Relaxed structures: Fm-3m Ag(100) on I-4 BPO4(100)

10 cells of Ag(100) on 3 of BPO4(100), with [01-3] along [001]; the film is strained by +3.0% and +0.1% in the plane and −2.1% along its normal. The learned potential PET-MAD placed the film on the substrate, for up to three pairs of terminations. DFT then relaxed up to 6 Å on each side of the interface, with the rest of the substrate held and the rest of the film rigid, and the same atoms of each slab alone.

The interface (Ag60B27O108P27), relaxed in r2SCAN+rVV10:
222
Lattice="0 6.6485 0 -12.9252 0 0 0 0 44.8" pbc="T T F"
O -10.154 2.576 6.541
O -5.845 2.576 6.541
O -1.537 2.576 6.541
O -11.999 0.884 7.146
O -7.691 0.884 7.146
O -3.383 0.884 7.146
P -10.765 1.774 7.576
P -6.456 1.774 7.576
P -2.148 1.774 7.576
B -12.838 0.277 8.034
B -8.53 0.277 8.034
B -4.221 0.277 8.034
O -9.812 0.647 8.236
O -5.503 0.647 8.236
O -1.195 0.647 8.236
O -11.369 2.471 8.842
O -7.061 2.471 8.842
O -2.752 2.471 8.842
O -12.335 5.855 8.764
O -8.027 5.855 8.764
O -3.719 5.855 8.764
O -9.739 4.144 9.253
O -5.431 4.144 9.253
O -1.123 4.144 9.253
B -10.776 3.299 9.847
B -6.468 3.299 9.847
B -2.16 3.299 9.847
P -8.637 4.974 9.89
P -4.329 4.974 9.89
P -0.021 4.974 9.89
O -11.812 4.141 10.475
O -7.503 4.141 10.475
O -3.195 4.141 10.475
O -10.15 2.506 10.922
O -5.842 2.506 10.922
O -1.534 2.506 10.922
O -9.239 5.829 11.005
O -4.93 5.829 11.005
O -0.622 5.829 11.005
O -11.888 0.816 11.421
O -7.58 0.816 11.421
O -3.272 0.816 11.421
B -8.617 0 12.048
B -4.309 0 12.048
B -0.001 0 12.048
P -10.771 1.666 12.039
P -6.462 1.666 12.039
P -2.154 1.666 12.039
O -9.658 0.819 12.665
O -5.35 0.819 12.665
O -1.041 0.819 12.665
O -12.306 5.829 13.088
O -7.997 5.829 13.088
O -3.689 5.829 13.088
O -11.39 2.505 13.159
O -7.082 2.505 13.159
O -2.773 2.505 13.159
O -9.729 4.143 13.581
O -5.421 4.143 13.581
O -1.113 4.143 13.581
B -10.771 3.324 14.2
B -6.463 3.324 14.2
B -2.154 3.324 14.2
P -8.617 4.986 14.2
P -4.308 4.986 14.2
P 0 4.986 14.2
O -11.812 4.143 14.82
O -7.504 4.143 14.82
O -3.196 4.143 14.82
O -10.152 2.505 15.242
O -5.843 2.505 15.242
O -1.535 2.505 15.242
O -9.236 5.829 15.313
O -4.928 5.829 15.313
O -0.619 5.829 15.313
O -11.884 0.819 15.735
O -7.575 0.819 15.735
O -3.267 0.819 15.735
B -8.617 0 16.355
B -4.308 0 16.355
B 0 0 16.355
P -10.771 1.662 16.355
P -6.463 1.662 16.355
P -2.154 1.662 16.355
O -9.658 0.819 16.974
O -5.35 0.819 16.974
O -1.041 0.819 16.974
O -12.306 5.829 17.396
O -7.997 5.829 17.396
O -3.689 5.829 17.396
O -11.39 2.505 17.467
O -7.082 2.505 17.467
O -2.773 2.505 17.467
O -9.729 4.143 17.89
O -5.421 4.143 17.89
O -1.113 4.143 17.89
B -10.771 3.324 18.509
B -6.463 3.324 18.509
B -2.154 3.324 18.509
P -8.617 4.986 18.509
P -4.308 4.986 18.509
P 0 4.986 18.509
O -11.812 4.143 19.128
O -7.504 4.143 19.128
O -3.196 4.143 19.128
O -10.152 2.505 19.55
O -5.843 2.505 19.55
O -1.535 2.505 19.55
O -9.236 5.829 19.622
O -4.928 5.829 19.622
O -0.619 5.829 19.622
O -11.884 0.819 20.044
O -7.575 0.819 20.044
O -3.267 0.819 20.044
B -8.617 0.003 20.661
B -4.309 0.003 20.66
B -0.001 0.003 20.661
P -10.773 1.667 20.668
P -6.465 1.667 20.668
P -2.156 1.667 20.667
O -9.656 0.82 21.288
O -5.347 0.819 21.288
O -1.04 0.82 21.288
O -12.3 5.841 21.711
O -7.991 5.837 21.709
O -3.684 5.836 21.707
O -11.401 2.519 21.77
O -7.093 2.515 21.773
O -2.784 2.522 21.767
O -5.422 4.149 22.219
O -9.732 4.154 22.221
O -1.114 4.158 22.219
B -10.767 3.304 22.843
B -6.458 3.301 22.844
B -2.149 3.307 22.838
P -12.902 4.976 22.82
P -8.593 4.973 22.818
P -4.286 4.971 22.815
O -3.183 4.139 23.449
O -11.802 4.139 23.452
O -7.492 4.138 23.451
O -10.161 2.457 23.822
O -5.851 2.459 23.828
O -1.541 2.457 23.815
O -9.196 5.841 23.959
O -4.892 5.837 23.956
O -0.581 5.842 23.963
O -3.073 0.6 24.438
O -11.695 0.61 24.455
O -7.38 0.604 24.452
B -8.666 0.248 24.691
B -4.358 0.244 24.684
B -0.054 0.253 24.693
P -6.441 1.747 25.089
P -10.753 1.754 25.086
P -2.146 1.754 25.072
O -9.502 0.916 25.536
O -5.187 0.911 25.536
O -0.893 0.922 25.538
O -11.378 2.581 26.102
O -7.074 2.566 26.108
O -2.797 2.584 26.067
Ag -6.216 3.534 28.436
Ag -8.817 4.847 28.446
Ag -2.346 4.863 28.435
Ag -4.927 6.136 28.449
Ag -7.522 0.784 28.477
Ag -1.03 0.799 28.509
Ag -3.637 2.144 28.46
Ag -10.087 2.168 28.505
Ag -12.704 3.525 28.454
Ag -11.392 6.138 28.459
Ag -9.461 0.172 30.43
Ag -3.003 0.17 30.422
Ag -12.04 1.509 30.427
Ag -5.576 1.51 30.399
Ag -8.147 2.835 30.41
Ag -1.698 2.832 30.408
Ag -4.278 4.145 30.403
Ag -10.74 4.157 30.427
Ag -6.864 5.479 30.421
Ag -0.405 5.471 30.432
Ag -7.505 0.833 32.417
Ag -1.054 0.828 32.421
Ag -10.094 2.163 32.429
Ag -3.635 2.163 32.424
Ag -12.686 3.493 32.43
Ag -6.221 3.494 32.423
Ag -8.804 4.826 32.424
Ag -2.353 4.821 32.418
Ag -11.392 6.152 32.423
Ag -4.93 6.151 32.418
Ag -9.452 0.168 34.419
Ag -2.99 0.168 34.419
Ag -12.037 1.498 34.419
Ag -5.575 1.498 34.419
Ag -8.16 2.828 34.419
Ag -1.697 2.828 34.419
Ag -10.745 4.157 34.419
Ag -4.282 4.157 34.419
Ag -6.867 5.487 34.419
Ag -0.405 5.487 34.419
Ag -7.516 0.832 36.427
Ag -1.053 0.832 36.427
Ag -10.101 2.161 36.427
Ag -3.638 2.161 36.427
Ag -12.686 3.491 36.427
Ag -6.223 3.491 36.427
Ag -8.808 4.821 36.427
Ag -2.346 4.821 36.427
Ag -11.393 6.151 36.427
Ag -4.931 6.151 36.427
Ag -9.456 0.169 38.387
Ag -2.993 0.169 38.387
Ag -12.041 1.499 38.387
Ag -5.578 1.499 38.387
Ag -8.163 2.828 38.387
Ag -1.7 2.828 38.387
Ag -10.748 4.158 38.387
Ag -4.286 4.158 38.387
Ag -6.871 5.488 38.387
Ag -0.408 5.488 38.387

The strained slab of Fm-3m Ag(100) alone (Ag60), relaxed in r2SCAN+rVV10:
60
Lattice="0 6.6485 0 -12.9252 0 0 0 0 23.04" pbc="T T F"
Ag -7.515 0.83 6.553
Ag -1.052 0.83 6.553
Ag -10.1 2.16 6.553
Ag -3.637 2.16 6.553
Ag -12.685 3.49 6.553
Ag -6.222 3.49 6.553
Ag -8.807 4.819 6.553
Ag -2.345 4.819 6.553
Ag -11.392 6.149 6.553
Ag -4.93 6.149 6.553
Ag -9.453 0.164 8.514
Ag -2.99 0.164 8.514
Ag -12.038 1.494 8.514
Ag -5.575 1.494 8.514
Ag -8.16 2.823 8.514
Ag -1.697 2.823 8.514
Ag -10.745 4.153 8.514
Ag -4.282 4.153 8.514
Ag -6.867 5.483 8.514
Ag -0.405 5.483 8.514
Ag -7.513 0.828 10.521
Ag -1.05 0.828 10.521
Ag -10.098 2.157 10.521
Ag -3.635 2.157 10.521
Ag -12.683 3.487 10.521
Ag -6.22 3.487 10.521
Ag -8.805 4.817 10.521
Ag -2.342 4.817 10.521
Ag -11.39 6.146 10.521
Ag -4.928 6.146 10.521
Ag -9.45 0.163 12.519
Ag -2.988 0.163 12.519
Ag -12.035 1.492 12.519
Ag -5.573 1.492 12.519
Ag -8.158 2.822 12.519
Ag -1.695 2.822 12.519
Ag -10.743 4.152 12.519
Ag -4.28 4.152 12.519
Ag -6.865 5.481 12.519
Ag -0.403 5.481 12.519
Ag -7.514 0.826 14.527
Ag -1.051 0.826 14.527
Ag -10.099 2.156 14.527
Ag -3.636 2.156 14.527
Ag -12.684 3.485 14.527
Ag -6.221 3.485 14.527
Ag -8.806 4.815 14.527
Ag -2.344 4.815 14.527
Ag -11.391 6.145 14.527
Ag -4.929 6.145 14.527
Ag -9.454 0.163 16.487
Ag -2.991 0.163 16.487
Ag -12.039 1.493 16.487
Ag -5.576 1.493 16.487
Ag -8.161 2.823 16.487
Ag -1.698 2.823 16.487
Ag -10.746 4.152 16.487
Ag -4.284 4.152 16.487
Ag -6.869 5.482 16.487
Ag -0.406 5.482 16.487
